Relaxed point defects in Y3CaGaZnSe8 (Pmn21)

Each is one defect in a periodic cell, named by the atoms that it adds and removes. Nearby atoms may have rearranged, and its site needn't be the most stable one. Unless it was free, the lattice is the bulk crystal's, which may come from another functional.

Se in place of one Y atom (Ca4Ga4Se33Y11Zn4, charge -3), relaxed in r2SCAN+rVV10:
56
Lattice="-8.2446 0 6.5813 -8.2446 0 -6.5813 0 -14.1826 0" pbc="T T T"
Zn -8.258 -9.249 -5.872
Se -8.165 -4.561 -5.057
Se -8.226 -11.609 -4.983
Se -10.126 -1.239 -4.974
Se -6.286 -1.214 -4.986
Se -6.252 -8.264 -4.892
Ga -8.193 -2.379 -4.044
Y -10.209 -10.514 -3.357
Y -6.232 -10.56 -3.337
Zn -12.462 -4.672 -2.757
Zn -4.128 -4.853 -2.672
Se -10.155 -5.429 -2.608
Se -5.97 -12.971 -1.718
Se -14.26 -12.869 -1.663
Se -10.466 -12.916 -1.705
Se -8.207 -9.538 -1.723
Se -6.033 -5.993 -1.708
Se -14.266 -5.942 -1.686
Se -4.044 -2.538 -1.745
Se -8.201 -2.272 -1.655
Se -2.202 -12.959 -1.617
Se -12.332 -9.586 -1.627
Se -4.109 -9.635 -1.623
Se -12.332 -2.477 -1.637
Ga -12.327 -11.841 -0.654
Ga -4.139 -11.876 -0.643
Se -9.859 -6.66 -0.624
Y -10.223 -3.84 -0.235
Y -6.122 -3.627 -0.241
Ca -8.231 -13.948 -0.119
Y -14.365 -3.522 -0.068
Y -2.001 -3.528 -0.087
Y -4.103 -7.202 -0.021
Y -12.486 -7.281 0.142
Zn -8.279 -9.473 0.638
Se -4.133 -4.733 1.397
Se -12.353 -4.776 1.48
Se -10.133 -1.369 1.478
Se -6.276 -1.262 1.515
Se -2.079 -8.295 1.567
Se -6.308 -8.237 1.611
Se -12.311 -11.854 1.725
Se -4.11 -11.868 1.73
Se -8.208 -11.716 1.722
Se -8.129 -4.543 1.679
Se -10.248 -8.331 1.829
Ga -8.193 -2.27 2.549
Y -6.168 -10.567 3.241
Ca -12.27 -0.238 3.151
Ca -4.132 -0.223 3.209
Y -10.225 -10.674 3.336
Y -8.226 -6.943 3.288
Se -8.185 -9.337 4.832
Se -10.331 -5.919 4.912
Se -8.189 -2.244 4.935
Ca -8.201 -13.933 6.537

Se in place of one Y atom (Ca4Ga4Se33Y11Zn4, charge -2, atomic moments summing to 0.6 μB), relaxed in r2SCAN+rVV10:
56
Lattice="-8.2446 0 6.5813 -8.2446 0 -6.5813 0 -14.1826 0" pbc="T T T"
Zn -8.292 -9.391 -5.941
Se -8.315 -11.66 -4.965
Se -6.346 -8.272 -4.894
Se -10.249 -8.233 -4.906
Se -8.209 -4.611 -4.887
Se -10.174 -1.299 -4.925
Se -6.401 -1.122 -4.785
Ga -8.242 -2.412 -3.93
Y -6.273 -10.652 -3.354
Y -10.302 -10.604 -3.313
Y -8.287 -6.859 -3.256
Ca -4.117 -0.274 -3.247
Zn -12.414 -5.314 -2.751
Zn -4.107 -4.84 -2.675
Se -12.082 -2.831 -2.329
Se -8.264 -9.367 -1.784
Se -14.377 -12.772 -1.654
Se -4.169 -9.611 -1.655
Se -10.497 -12.91 -1.635
Se -6.055 -12.906 -1.615
Se -2.223 -12.873 -1.62
Se -12.372 -9.584 -1.588
Se -14.367 -6.068 -1.634
Se -6.103 -5.99 -1.623
Se -2.162 -6.002 -1.619
Se -4.113 -2.611 -1.589
Se -10.404 -6.041 -1.528
Se -8.312 -2.37 -1.524
Ga -12.409 -11.839 -0.639
Ga -4.146 -11.84 -0.628
Se -12.907 -1.765 -0.372
Ca -8.267 -14.017 -0.025
Y -4.136 -7.262 -0.006
Y -6.212 -3.61 -0.031
Y -1.949 -3.602 -0.049
Y -10.61 -3.495 0.013
Y -12.462 -7.168 0.104
Zn -8.311 -9.393 0.62
Se -4.118 -4.888 1.458
Se -8.246 -11.645 1.646
Se -6.336 -8.219 1.59
Se -12.488 -4.858 1.555
Se -8.359 -4.552 1.646
Se -6.347 -1.304 1.636
Se -12.391 -11.892 1.744
Se -10.23 -8.238 1.668
Se -10.133 -1.244 1.727
Se -4.165 -11.829 1.752
Ga -8.252 -2.332 2.752
Y -10.292 -10.602 3.225
Y -6.242 -10.512 3.253
Y -8.227 -6.87 3.318
Ca -4.234 -0.191 3.317
Se -8.306 -9.332 4.809
Se -8.089 -2.421 5.076
Ca -8.259 -14.065 6.515

Se in place of one Ga atom (Ca4Ga3Se33Y12Zn4, charge +1), relaxed in r2SCAN+rVV10:
56
Lattice="-8.2446 0 6.5813 -8.2446 0 -6.5813 0 -14.1826 0" pbc="T T T"
Zn -8.243 -9.349 -5.944
Se -8.241 -4.774 -5.128
Se -8.246 -11.619 -4.963
Se -10.159 -1.28 -5.011
Se -6.325 -1.275 -5.011
Se -10.194 -8.202 -4.905
Se -6.291 -8.206 -4.908
Se -8.243 -2.406 -3.934
Y -10.273 -10.606 -3.346
Y -6.215 -10.608 -3.347
Y -8.24 -6.963 -3.198
Zn -12.32 -4.854 -2.666
Zn -4.166 -4.85 -2.667
Se -8.243 -9.378 -1.77
Se -10.44 -12.902 -1.661
Se -6.049 -12.902 -1.66
Se -14.287 -6.006 -1.672
Se -2.198 -6.003 -1.678
Se -12.334 -2.577 -1.689
Se -4.153 -2.573 -1.685
Se -14.262 -12.875 -1.63
Se -2.226 -12.874 -1.63
Se -12.347 -9.587 -1.616
Se -4.142 -9.587 -1.616
Se -10.38 -5.957 -1.594
Se -6.104 -5.958 -1.591
Se -8.243 -2.255 -1.408
Ga -12.332 -11.838 -0.636
Ga -4.156 -11.838 -0.636
Y -14.39 -3.63 -0.165
Y -2.093 -3.636 -0.169
Ca -8.245 -13.878 0.016
Y -10.364 -3.588 0.016
Y -6.12 -3.586 0.02
Y -12.359 -7.274 0.06
Y -4.122 -7.272 0.059
Zn -8.243 -9.351 0.632
Se -12.422 -4.825 1.51
Se -4.061 -4.824 1.511
Se -10.175 -1.26 1.639
Se -6.318 -1.255 1.642
Se -12.356 -11.858 1.738
Se -4.131 -11.86 1.738
Se -8.246 -11.587 1.668
Se -10.196 -8.206 1.664
Se -6.288 -8.211 1.66
Se -8.243 -4.571 1.691
Ga -8.246 -2.295 2.623
Y -10.28 -10.577 3.266
Y -6.208 -10.579 3.263
Y -8.239 -6.932 3.322
Ca -12.33 -0.192 3.3
Ca -4.159 -0.194 3.299
Se -8.242 -9.332 4.817
Se -8.243 -2.3 5.003
Ca -8.244 -13.895 6.47

Ca in place of one Se atom (Ca5Ga4Se31Y12Zn4, charge +2), relaxed in r2SCAN+rVV10:
56
Lattice="-8.2446 0 6.5813 -8.2446 0 -6.5813 0 -14.1826 0" pbc="T T T"
Zn -8.297 -9.397 -5.92
Se -8.284 -11.664 -4.901
Se -10.254 -8.253 -4.897
Se -6.311 -8.296 -4.904
Se -8.317 -4.636 -4.879
Se -10.068 -1.321 -4.877
Ga -7.74 -2.134 -4.131
Y -10.317 -10.601 -3.341
Y -6.288 -10.633 -3.273
Y -8.262 -6.943 -3.265
Ca -3.861 -0.207 -2.874
Zn -12.403 -4.938 -2.658
Zn -4.164 -4.932 -2.634
Se -8.315 -9.385 -1.754
Se -12.446 -9.495 -1.675
Se -8.294 -2.355 -1.654
Se -14.26 -12.976 -1.55
Se -10.584 -12.933 -1.591
Se -6.003 -12.933 -1.614
Se -4.196 -9.548 -1.642
Se -14.355 -6.056 -1.634
Se -10.468 -6.024 -1.62
Se -6.138 -6.028 -1.597
Se -2.204 -5.982 -1.569
Se -4.192 -2.663 -1.648
Se -12.522 -2.579 -1.624
Se -2.143 -12.68 -1.498
Ga -4.176 -11.737 -0.59
Ga -12.43 -11.606 -0.639
Ca -8.241 -14.014 -0.083
Y -10.325 -3.656 -0.131
Y -6.273 -3.602 -0.087
Ca -0.128 -13.974 0.019
Y -14.573 -3.827 -0.031
Y -4.176 -7.256 0.091
Y -12.407 -7.242 0.14
Y -2.164 -3.586 0.085
Ca -12.367 -0.334 0.081
Zn -8.259 -9.4 0.645
Se -12.419 -4.774 1.529
Se -8.338 -11.671 1.636
Se -10.231 -8.219 1.648
Se -4.25 -4.823 1.554
Se -6.341 -8.259 1.709
Se -8.338 -4.606 1.697
Se -10.243 -1.331 1.685
Se -6.433 -1.308 1.656
Se -12.437 -11.998 1.751
Se -4.201 -11.832 1.775
Ga -8.249 -2.41 2.718
Ca -4.118 -0.286 3.028
Y -6.326 -10.637 3.248
Y -10.326 -10.548 3.234
Y -8.329 -6.95 3.366
Se -8.302 -9.372 4.835
Se -8.304 -2.324 5.091

Ca in place of one Se atom (Ca5Ga4Se31Y12Zn4, charge +4), relaxed in r2SCAN+rVV10:
56
Lattice="-8.2446 0 6.5813 -8.2446 0 -6.5813 0 -14.1826 0" pbc="T T T"
Zn -8.276 -9.387 -5.925
Se -10.121 -1.275 -4.976
Se -8.274 -11.657 -4.916
Se -6.309 -8.261 -4.907
Se -10.209 -8.201 -4.896
Se -8.274 -4.618 -4.906
Ga -8.897 -2.728 -3.663
Y -10.309 -10.571 -3.382
Y -6.272 -10.633 -3.308
Y -8.24 -7.02 -3.191
Ca -3.805 -0.162 -2.847
Zn -12.295 -4.955 -2.683
Zn -4.2 -4.942 -2.638
Se -12.414 -9.475 -1.688
Se -4.217 -9.524 -1.663
Se -8.3 -9.433 -1.748
Se -14.256 -6.144 -1.739
Se -4.265 -2.649 -1.689
Se -10.535 -12.904 -1.649
Se -6.001 -12.932 -1.649
Se -10.392 -5.974 -1.566
Se -6.132 -6.04 -1.565
Se -2.204 -6.004 -1.637
Se -12.452 -2.585 -1.635
Se -14.196 -12.969 -1.536
Se -2.163 -12.62 -1.464
Se -8.34 -2.325 -1.478
Ga -4.224 -11.697 -0.593
Ga -12.363 -11.571 -0.64
Y -14.521 -3.929 -0.271
Y -2.173 -3.625 -0.151
Ca -8.228 -13.868 -0.054
Y -6.215 -3.697 -0.001
Ca -12.205 -0.286 0.028
Y -4.144 -7.294 0.102
Y -10.386 -3.705 0.075
Y -12.376 -7.288 0.152
Zn -8.223 -9.404 0.641
Se -12.554 -4.779 1.533
Se -4.115 -4.807 1.532
Se -10.201 -8.21 1.625
Se -6.407 -1.297 1.566
Se -12.403 -12.001 1.738
Se -8.328 -11.642 1.682
Se -6.309 -8.259 1.693
Se -10.214 -1.301 1.739
Se -4.207 -11.806 1.764
Se -8.299 -4.583 1.785
Ga -8.193 -2.344 2.709
Ca -4.197 -0.223 3.035
Y -10.325 -10.511 3.247
Y -6.308 -10.612 3.271
Y -8.3 -6.998 3.328
Se -8.292 -9.359 4.844
Se -8.239 -2.256 5.096
Ca -8.337 -13.832 6.486

Ca in place of one Se atom (Ca5Ga4Se31Y12Zn4, charge -2), loosely relaxed in r2SCAN+rVV10:
56
Lattice="-8.2446 0 6.5813 -8.2446 0 -6.5813 0 -14.1826 0" pbc="T T T"
Ca -8.329 -14.007 -6.512
Zn -8.183 -9.361 -5.998
Se -8.202 -11.621 -4.972
Se -10.14 -8.242 -4.973
Se -6.214 -8.315 -4.918
Se -8.254 -4.684 -4.787
Se -10.085 -1.334 -4.793
Ga -7.723 -2.13 -4.143
Y -10.301 -10.63 -3.398
Y -6.221 -10.679 -3.257
Y -8.209 -6.979 -3.253
Ca -3.959 -0.262 -2.863
Zn -4.037 -5.001 -2.657
Zn -12.431 -4.843 -2.628
Se -12.417 -9.22 -2.15
Se -10.528 -12.873 -1.762
Se -8.308 -9.406 -1.777
Se -10.431 -5.949 -1.666
Se -4.072 -2.771 -1.673
Se -6.13 -12.942 -1.556
Se -4.175 -9.575 -1.572
Se -6.045 -6.065 -1.628
Se -14.397 -6.004 -1.642
Se -12.514 -2.521 -1.589
Se -8.273 -2.402 -1.634
Se -2.112 -6.045 -1.528
Se -2.166 -12.813 -1.409
Ga -4.223 -11.823 -0.616
Ga -12.574 -11.259 -0.589
Ca -8.373 -14.087 -0.088
Y -12.372 -7.303 -0.066
Y -10.323 -3.572 -0.07
Y -6.245 -3.59 -0.07
Ca -12.428 -14.104 -0.043
Y -4.134 -7.247 0.119
Y -14.477 -3.806 0.079
Y -2.034 -3.575 0.142
Zn -8.356 -9.424 0.623
Se -6.201 -1.233 1.322
Se -12.328 -4.925 1.513
Se -10.521 -1.268 1.521
Se -8.376 -11.685 1.598
Se -6.396 -8.277 1.594
Se -4.19 -4.835 1.567
Se -4.192 -11.825 1.732
Se -10.324 -8.308 1.661
Se -8.295 -4.52 1.68
Se -12.396 -12.089 2.136
Ga -8.191 -2.052 2.83
Ca -4.179 -0.254 3.02
Y -6.332 -10.675 3.2
Y -8.329 -6.874 3.204
Y -10.343 -10.667 3.313
Se -6.239 -13.047 4.767
Se -8.278 -9.329 4.761
Se -8.148 -2.367 5.448

Ca in place of one Se atom (Ca5Ga4Se31Y12Zn4, charge -4), loosely relaxed in r2SCAN+rVV10:
56
Lattice="-8.2446 0 6.5813 -8.2446 0 -6.5813 0 -14.1826 0" pbc="T T T"
Ca -8.331 -14.054 -6.482
Zn -8.176 -9.311 -5.999
Se -8.212 -11.555 -5.064
Se -10.134 -8.214 -4.972
Se -8.305 -4.861 -4.934
Se -6.166 -8.461 -4.832
Se -10.015 -1.384 -4.728
Ga -7.527 -1.909 -3.97
Y -10.296 -10.64 -3.44
Y -8.161 -7.014 -3.266
Y -6.223 -11.029 -3.089
Ca -3.978 -0.232 -2.793
Se -6.816 -13.814 -2.747
Zn -4.108 -4.971 -2.631
Zn -12.37 -4.864 -2.585
Se -12.368 -9.192 -2.157
Se -8.275 -9.487 -1.78
Se -10.548 -12.813 -1.687
Se -4.138 -9.47 -1.7
Se -14.373 -5.987 -1.622
Se -10.422 -5.998 -1.589
Se -6.093 -6.014 -1.567
Se -2.137 -6.004 -1.575
Se -4.155 -2.755 -1.584
Se -8.3 -2.661 -1.614
Se -12.485 -2.517 -1.519
Se -2.127 -12.825 -1.375
Ga -4.514 -11.931 -0.755
Ga -12.609 -11.176 -0.49
Ca -8.305 0.001 -0.323
Ca -12.333 -14.13 0.027
Y -12.413 -7.349 -0.001
Y -4.117 -7.298 0.039
Y -14.58 -3.751 0.078
Y -10.307 -3.624 0.076
Y -6.278 -3.585 0.127
Y -2.017 -3.561 0.109
Zn -8.337 -9.463 0.618
Se -6.232 -1.117 1.395
Se -12.423 -4.929 1.536
Se -8.306 -11.747 1.605
Se -6.379 -8.28 1.566
Se -4.147 -4.862 1.597
Se -10.448 -1.277 1.605
Se -4.147 -11.793 1.706
Se -10.296 -8.36 1.656
Se -8.307 -4.637 1.725
Se -12.306 -12.08 2.141
Ca -4.094 -0.195 3.027
Y -6.237 -10.657 3.159
Y -8.317 -6.909 3.207
Ga -8.122 -0.348 3.209
Y -10.299 -10.686 3.42
Se -6.152 -13.01 4.841
Se -8.186 -9.327 4.756
Se -8.206 -2.396 5.197

Ca in place of one Se atom (Ca5Ga4Se31Y12Zn4, charge +3, atomic moments summing to 0.5 μB), relaxed in r2SCAN+rVV10:
56
Lattice="-8.2446 0 6.5813 -8.2446 0 -6.5813 0 -14.1826 0" pbc="T T T"
Zn -8.291 -9.391 -5.92
Se -8.278 -11.661 -4.908
Se -6.317 -8.277 -4.899
Se -10.229 -8.221 -4.892
Se -8.316 -4.649 -4.916
Se -10.098 -1.293 -4.95
Ga -8.198 -2.39 -3.955
Y -10.31 -10.582 -3.361
Y -6.28 -10.631 -3.288
Y -8.254 -6.977 -3.212
Ca -3.854 -0.182 -2.867
Zn -12.354 -4.935 -2.672
Zn -4.182 -4.94 -2.634
Se -12.427 -9.483 -1.68
Se -8.306 -9.406 -1.748
Se -14.309 -6.1 -1.685
Se -4.235 -2.654 -1.673
Se -10.545 -12.909 -1.617
Se -6.012 -12.925 -1.622
Se -4.202 -9.536 -1.649
Se -10.445 -6.011 -1.594
Se -6.137 -6.029 -1.576
Se -2.206 -5.995 -1.6
Se -12.496 -2.581 -1.627
Se -8.329 -2.343 -1.564
Se -14.223 -12.973 -1.545
Se -2.161 -12.663 -1.489
Ga -4.199 -11.719 -0.591
Ga -12.393 -11.587 -0.641
Y -14.555 -3.885 -0.153
Ca -8.23 -13.956 -0.052
Ca -0.112 -13.902 -0.045
Y -10.367 -3.689 -0.039
Y -6.253 -3.637 -0.041
Y -2.181 -3.609 -0.038
Ca -12.268 -0.307 0.044
Y -4.164 -7.274 0.101
Y -12.396 -7.266 0.154
Zn -8.242 -9.406 0.645
Se -12.488 -4.775 1.535
Se -4.193 -4.814 1.542
Se -10.217 -8.22 1.642
Se -6.414 -1.304 1.633
Se -12.421 -11.999 1.742
Se -8.329 -11.658 1.661
Se -6.327 -8.259 1.704
Se -8.326 -4.595 1.735
Se -10.231 -1.325 1.714
Se -4.197 -11.819 1.77
Ga -8.224 -2.382 2.719
Ca -4.145 -0.252 3.045
Y -10.323 -10.535 3.245
Y -6.313 -10.624 3.26
Y -8.316 -6.974 3.349
Se -8.295 -9.37 4.841
Se -8.278 -2.294 5.095

Ca in place of one Se atom (Ca5Ga4Se31Y12Zn4, charge +1, atomic moments summing to 0.6 μB), relaxed in r2SCAN+rVV10:
56
Lattice="-8.2446 0 6.5813 -8.2446 0 -6.5813 0 -14.1826 0" pbc="T T T"
Zn -8.298 -9.392 -5.926
Se -8.287 -11.663 -4.906
Se -10.249 -8.253 -4.889
Se -6.313 -8.295 -4.906
Se -8.294 -4.641 -4.828
Se -10.069 -1.307 -4.822
Ga -7.711 -2.128 -4.146
Y -10.32 -10.601 -3.34
Y -6.29 -10.626 -3.28
Y -8.257 -6.935 -3.245
Ca -3.92 -0.241 -2.911
Zn -12.435 -4.939 -2.657
Zn -4.12 -4.929 -2.635
Se -12.448 -9.493 -1.677
Se -8.317 -9.393 -1.749
Se -14.29 -12.952 -1.559
Se -10.6 -12.928 -1.601
Se -6.041 -12.927 -1.622
Se -4.196 -9.561 -1.633
Se -14.377 -6.067 -1.622
Se -10.485 -6.025 -1.634
Se -6.105 -6.028 -1.609
Se -4.151 -2.681 -1.635
Se -12.516 -2.586 -1.644
Se -8.272 -2.361 -1.642
Se -2.178 -12.729 -1.515
Se -2.168 -5.985 -1.55
Ga -4.197 -11.762 -0.598
Ga -12.439 -11.606 -0.646
Ca -8.273 -14.059 -0.069
Y -10.312 -3.635 -0.134
Y -6.269 -3.592 -0.07
Ca -0.147 -13.995 0.034
Y -14.555 -3.809 -0.002
Ca -12.42 -0.345 0.045
Y -12.41 -7.214 0.124
Y -4.159 -7.229 0.084
Y -2.09 -3.555 0.104
Zn -8.267 -9.411 0.65
Se -12.39 -4.789 1.534
Se -8.337 -11.683 1.64
Se -10.252 -8.246 1.649
Se -4.214 -4.815 1.55
Se -10.318 -1.328 1.635
Se -6.402 -1.299 1.604
Se -12.448 -11.994 1.745
Se -6.336 -8.267 1.691
Se -8.329 -4.608 1.669
Se -4.204 -11.827 1.77
Ga -8.26 -2.369 2.754
Ca -4.148 -0.293 3.019
Y -10.324 -10.563 3.246
Y -6.331 -10.623 3.247
Y -8.327 -6.915 3.319
Se -8.309 -9.359 4.826
Se -8.219 -2.317 5.198

Ca in place of one Se atom (Ca5Ga4Se31Y12Zn4, charge -3, atomic moments summing to 0.6 μB), loosely relaxed in r2SCAN+rVV10:
56
Lattice="-8.2446 0 6.5813 -8.2446 0 -6.5813 0 -14.1826 0" pbc="T T T"
Zn -8.251 -9.299 -5.979
Se -8.263 -11.56 -5.086
Se -10.212 -8.207 -4.9
Se -8.312 -4.848 -4.927
Se -6.238 -8.422 -4.836
Se -9.982 -1.35 -4.745
Ga -7.494 -1.863 -3.986
Y -10.294 -10.637 -3.451
Y -6.24 -10.974 -3.155
Y -8.186 -6.989 -3.236
Ca -3.995 -0.182 -2.88
Se -6.8 -13.761 -2.774
Zn -12.364 -4.916 -2.594
Zn -4.119 -4.901 -2.577
Se -8.283 -9.501 -1.776
Se -12.395 -9.432 -1.805
Se -4.17 -9.428 -1.761
Se -14.315 -12.973 -1.654
Se -10.528 -12.905 -1.707
Se -14.347 -6.035 -1.596
Se -10.442 -6.04 -1.563
Se -6.105 -5.992 -1.557
Se -2.141 -5.974 -1.569
Se -4.153 -2.67 -1.56
Se -12.465 -2.57 -1.556
Se -8.283 -2.631 -1.624
Se -2.188 -12.769 -1.454
Ga -4.558 -11.879 -0.773
Ga -12.416 -11.545 -0.655
Ca -8.23 -14.166 -0.311
Ca -0.14 -14.034 0.013
Y -4.121 -7.281 0.018
Ca -12.329 -0.192 0.02
Y -12.418 -7.282 0.128
Y -14.59 -3.771 0.076
Y -10.265 -3.649 0.067
Y -6.27 -3.584 0.122
Y -2.023 -3.548 0.11
Zn -8.272 -9.448 0.625
Se -6.274 -1.133 1.46
Se -8.314 -11.733 1.604
Se -10.233 -8.302 1.639
Se -6.323 -8.278 1.633
Se -12.416 -4.857 1.586
Se -4.145 -4.855 1.595
Se -10.364 -1.279 1.639
Se -4.178 -11.766 1.722
Se -8.286 -4.634 1.728
Se -12.351 -11.972 1.864
Ca -4.083 -0.22 2.977
Y -6.277 -10.646 3.191
Y -8.298 -6.885 3.243
Ga -8.136 -0.373 3.239
Y -10.338 -10.627 3.351
Se -8.244 -9.329 4.772
Se -8.198 -2.415 5.177

Ca in place of one Ga atom (Ca5Ga3Se32Y12Zn4, charge -1), loosely relaxed in r2SCAN+rVV10:
56
Lattice="-8.2446 0 6.5813 -8.2446 0 -6.5813 0 -14.1826 0" pbc="T T T"
Zn -8.243 -9.373 -5.946
Se -8.241 -4.729 -5.129
Se -8.247 -11.641 -4.961
Se -10.211 -8.242 -4.928
Se -6.273 -8.249 -4.929
Ca -8.238 -2.216 -3.844
Y -10.257 -10.611 -3.332
Y -6.232 -10.615 -3.333
Y -8.24 -6.871 -3.327
Zn -12.286 -4.852 -2.65
Zn -4.197 -4.852 -2.647
Se -8.243 -9.319 -1.797
Se -14.265 -12.88 -1.708
Se -2.223 -12.881 -1.708
Se -14.267 -5.987 -1.661
Se -2.216 -5.984 -1.663
Se -12.277 -2.598 -1.7
Se -4.209 -2.597 -1.698
Se -10.417 -12.897 -1.625
Se -6.072 -12.897 -1.624
Se -12.35 -9.605 -1.623
Se -4.14 -9.606 -1.622
Se -10.353 -5.982 -1.581
Se -6.132 -5.983 -1.579
Se -8.244 -2.351 -1.18
Ga -12.368 -11.875 -0.653
Ga -4.121 -11.876 -0.653
Y -14.368 -3.546 -0.092
Y -2.116 -3.549 -0.09
Y -12.355 -7.262 0.03
Y -4.127 -7.262 0.03
Ca -8.246 -13.981 0.097
Y -10.352 -3.592 0.071
Y -6.134 -3.59 0.071
Zn -8.245 -9.322 0.612
Se -14.347 -1.158 1.334
Se -2.135 -1.162 1.339
Se -12.422 -4.877 1.531
Se -4.065 -4.877 1.529
Se -8.246 -11.574 1.629
Se -12.368 -11.818 1.724
Se -4.119 -11.819 1.724
Se -10.189 -8.191 1.672
Se -6.298 -8.195 1.667
Se -8.241 -4.616 1.75
Se -10.19 -1.287 1.737
Se -6.3 -1.284 1.735
Ga -8.244 -2.33 2.66
Y -10.287 -10.581 3.237
Y -6.202 -10.583 3.234
Ca -12.434 -0.22 3.229
Ca -4.054 -0.222 3.228
Y -8.24 -6.925 3.387
Se -8.243 -9.366 4.812
Se -8.244 -2.345 5.01
Ca -8.244 -13.962 6.461

Y in place of one Se atom (Ca4Ga4Se31Y13Zn4, charge +1), relaxed in r2SCAN+rVV10:
56
Lattice="-8.2446 0 6.5813 -8.2446 0 -6.5813 0 -14.1826 0" pbc="T T T"
Y -8.309 -13.215 -5.769
Zn -8.18 -9.975 -5.727
Se -10.221 -1.163 -4.961
Se -10.15 -8.199 -4.926
Se -8.29 -4.471 -4.86
Se -6.436 -1.111 -4.909
Se -6.28 -8.329 -4.781
Ga -8.328 -2.223 -3.889
Y -8.211 -6.902 -3.277
Y -6.437 -10.766 -3.193
Y -10.28 -10.389 -3.234
Ca -12.435 -0.174 -3.191
Ca -4.147 -0.163 -3.235
Se -8.691 -12.683 -3.073
Zn -12.367 -4.821 -2.574
Zn -4.178 -4.814 -2.607
Se -8.265 -9.2 -1.64
Se -10.443 -5.968 -1.557
Se -2.214 -5.907 -1.551
Se -12.379 -2.506 -1.592
Se -4.172 -2.525 -1.638
Se -4.269 -9.588 -1.482
Se -14.374 -5.877 -1.527
Se -6.102 -5.942 -1.533
Se -8.306 -2.294 -1.509
Se -14.51 -12.824 -1.37
Se -12.318 -9.659 -1.427
Se -5.834 -12.934 -1.347
Se -2.056 -12.762 -1.334
Ga -11.959 -12.195 -0.602
Ga -4.084 -11.729 -0.375
Ca -8.388 -13.802 -0.317
Y -10.379 -3.611 -0.017
Y -14.433 -3.49 0.019
Y -6.176 -3.545 -0.026
Y -2.145 -3.526 -0.017
Y -12.473 -7.284 0.141
Y -4.123 -7.223 0.179
Zn -8.283 -9.222 0.757
Se -12.423 -4.771 1.568
Se -8.267 -4.701 1.64
Se -4.163 -4.735 1.595
Se -8.309 -11.583 1.719
Se -10.125 -1.227 1.711
Se -6.449 -1.204 1.716
Se -6.313 -8.186 1.813
Se -10.24 -8.13 1.783
Se -12.464 -11.835 1.872
Se -4.121 -11.796 2.005
Ga -8.273 -2.57 2.665
Y -10.42 -10.459 3.346
Ca -8.283 -13.843 3.491
Y -6.231 -10.47 3.521
Y -8.278 -6.945 3.521
Se -8.345 -9.324 4.974
Se -8.294 -2.233 5.034

Y in place of one Se atom (Ca4Ga4Se31Y13Zn4, charge +3), relaxed in r2SCAN+rVV10:
56
Lattice="-8.2446 0 6.5813 -8.2446 0 -6.5813 0 -14.1826 0" pbc="T T T"
Zn -8.293 -9.396 -5.923
Se -8.295 -11.662 -4.901
Se -6.31 -8.305 -4.901
Se -10.24 -8.22 -4.915
Se -8.301 -4.621 -4.854
Se -10.042 -1.323 -4.874
Ga -7.73 -2.128 -4.113
Y -10.327 -10.542 -3.392
Y -6.313 -10.622 -3.261
Y -8.249 -6.935 -3.259
Ca -3.949 -0.244 -2.861
Zn -12.419 -5.03 -2.688
Zn -4.153 -4.937 -2.636
Se -8.34 -9.388 -1.752
Se -12.451 -9.468 -1.691
Se -10.57 -12.936 -1.592
Se -6.025 -12.915 -1.611
Se -4.199 -9.559 -1.646
Se -14.369 -6.034 -1.607
Se -10.48 -6.033 -1.623
Se -6.133 -6.034 -1.601
Se -2.202 -5.986 -1.563
Se -4.183 -2.684 -1.624
Se -12.51 -2.518 -1.588
Se -8.299 -2.346 -1.645
Se -14.207 -13.025 -1.531
Se -2.173 -12.732 -1.527
Ga -4.173 -11.747 -0.598
Ga -12.439 -11.541 -0.638
Ca -8.199 -14.015 -0.073
Y -10.311 -3.683 -0.134
Y -6.28 -3.617 -0.094
Ca -0.137 -13.963 0.012
Y -14.571 -3.8 0.003
Y -12.237 -0.284 0
Y -4.181 -7.26 0.08
Y -2.152 -3.599 0.098
Y -12.411 -7.228 0.17
Zn -8.257 -9.405 0.646
Se -12.406 -4.761 1.532
Se -4.258 -4.818 1.55
Se -8.344 -11.678 1.636
Se -12.452 -12.046 1.729
Se -6.345 -8.256 1.71
Se -10.239 -8.236 1.66
Se -8.35 -4.609 1.707
Se -10.293 -1.319 1.672
Se -6.45 -1.323 1.664
Se -4.199 -11.834 1.772
Ga -8.233 -2.437 2.741
Ca -4.11 -0.306 2.947
Y -6.326 -10.624 3.22
Y -10.323 -10.562 3.253
Y -8.337 -6.963 3.381
Se -8.292 -9.399 4.836
Se -8.309 -2.317 5.097

Y in place of one Se atom (Ca4Ga4Se31Y13Zn4, charge +5), loosely relaxed in r2SCAN+rVV10:
56
Lattice="-8.2446 0 6.5813 -8.2446 0 -6.5813 0 -14.1826 0" pbc="T T T"
Zn -8.259 -9.383 -5.934
Se -10.096 -1.282 -4.979
Se -8.274 -11.65 -4.917
Se -6.303 -8.267 -4.9
Se -10.195 -8.179 -4.921
Se -8.291 -4.629 -4.896
Ga -8.892 -2.737 -3.651
Y -10.32 -10.525 -3.441
Y -6.29 -10.621 -3.292
Y -8.237 -7.021 -3.188
Ca -3.792 -0.202 -2.8
Zn -12.313 -5.031 -2.706
Zn -4.203 -4.98 -2.632
Se -8.332 -9.446 -1.753
Se -10.499 -12.899 -1.652
Se -5.971 -12.932 -1.671
Se -4.217 -9.526 -1.665
Se -12.42 -9.446 -1.718
Se -14.281 -6.114 -1.714
Se -4.281 -2.684 -1.688
Se -6.143 -6.061 -1.559
Se -10.406 -5.972 -1.569
Se -2.209 -6.019 -1.625
Se -12.463 -2.517 -1.571
Se -14.134 -13.014 -1.516
Se -2.145 -12.623 -1.466
Se -8.366 -2.319 -1.461
Ga -4.202 -11.695 -0.6
Ga -12.372 -11.497 -0.638
Y -14.545 -3.904 -0.228
Ca -8.145 -13.854 -0.068
Y -2.185 -3.638 -0.146
Y -6.242 -3.715 -0.016
Y -12.081 -0.219 -0.032
Y -4.156 -7.296 0.104
Y -10.391 -3.732 0.083
Y -12.388 -7.275 0.169
Zn -8.234 -9.405 0.637
Se -12.564 -4.776 1.543
Se -4.139 -4.796 1.533
Se -10.208 -8.216 1.624
Se -6.421 -1.314 1.569
Se -12.408 -12.043 1.717
Se -8.346 -11.65 1.679
Se -6.321 -8.262 1.694
Se -10.237 -1.28 1.718
Se -4.208 -11.821 1.762
Se -8.322 -4.585 1.795
Ga -8.175 -2.371 2.729
Ca -4.185 -0.257 2.964
Y -6.312 -10.607 3.235
Y -10.32 -10.504 3.263
Y -8.312 -7.003 3.338
Se -8.273 -9.375 4.839
Se -8.266 -2.245 5.096
Ca -8.325 -13.834 6.5
